Relaxed surfaces of HgZnO2 (P63/mmc)

Miller indices refer to the conventional cell with roughly a = 3.2 Å, c = 12.1 Å. A slab's termination, or an adsorbate's site, needn't be the most stable one. Unless it was free, the lattice is the bulk crystal's, which may come from another functional.

A (10-10) slab (8 Hg, 16 O and 8 Zn atoms), relaxed in r2SCAN+rVV10:
32
Lattice="3.1828 0 0 0 12.0748 0 0 0 24.2469" pbc="T T F"
O 0 7.075 7.147
Hg 0 9.056 7.053
O 0 11.038 7.147
Zn 1.591 6.223 8.046
Zn 1.591 11.889 8.046
Hg 0 3.019 8.717
O 0 1.032 8.756
O 0 5.005 8.756
O 1.591 7.076 9.918
Hg 1.591 9.056 9.905
O 1.591 11.036 9.918
Zn 0 0.025 10.744
Zn 0 6.012 10.744
O 1.591 1.04 11.608
Hg 1.591 3.019 11.579
O 1.591 4.998 11.608
O 0 7.077 12.639
O 0 11.035 12.639
Hg 0 9.056 12.668
Zn 1.591 6.063 13.503
Zn 1.591 12.05 13.503
O 0 1.039 14.329
Hg 0 3.019 14.342
O 0 4.999 14.329
O 1.591 7.07 15.49
Hg 1.591 9.056 15.53
O 1.591 11.043 15.49
Zn 0 0.185 16.201
Zn 0 5.852 16.201
O 1.591 1.037 17.1
O 1.591 5 17.1
Hg 1.591 3.019 17.194

A (10-10) slab (12 Hg, 24 O and 12 Zn atoms), relaxed in r2SCAN+rVV10 with the first 16 atoms held:
48
Lattice="3.1828 0 0 0 12.0748 0 0 0 29.7597" pbc="T T F"
O 0 7.074 12.583
Hg 0 9.056 12.583
O 0 11.038 12.583
Zn 1.591 0 13.502
Zn 1.591 6.037 13.502
O 0 1.037 14.42
Hg 0 3.019 14.42
O 0 5 14.42
O 1.591 7.074 15.339
Hg 1.591 9.056 15.339
O 1.591 11.038 15.339
Zn 0 0 16.258
Zn 0 6.037 16.258
O 1.591 1.037 17.177
Hg 1.591 3.019 17.177
O 1.591 5 17.177
Hg 0 9.056 7.033
O 0 7.073 7.129
O 0 11.04 7.129
Zn 1.591 6.222 8.034
Zn 1.591 11.891 8.034
Hg 0 3.019 8.727
O 0 1.032 8.762
O 0 5.006 8.762
O 1.591 7.075 9.894
Hg 1.591 9.056 9.869
O 1.591 11.038 9.894
Zn 0 0.019 10.738
Zn 0 6.018 10.738
O 1.591 1.041 11.631
Hg 1.591 3.019 11.611
O 1.591 4.997 11.631
O 0 7.078 18.129
Hg 0 9.056 18.149
O 0 11.034 18.129
Zn 1.591 6.056 19.021
Zn 1.591 12.056 19.021
O 0 1.037 19.866
Hg 0 3.019 19.89
O 0 5 19.866
O 1.591 7.069 20.998
Hg 1.591 9.056 21.032
O 1.591 11.043 20.998
Zn 0 0.184 21.726
Zn 0 5.853 21.726
O 1.591 1.035 22.63
O 1.591 5.002 22.63
Hg 1.591 3.019 22.727
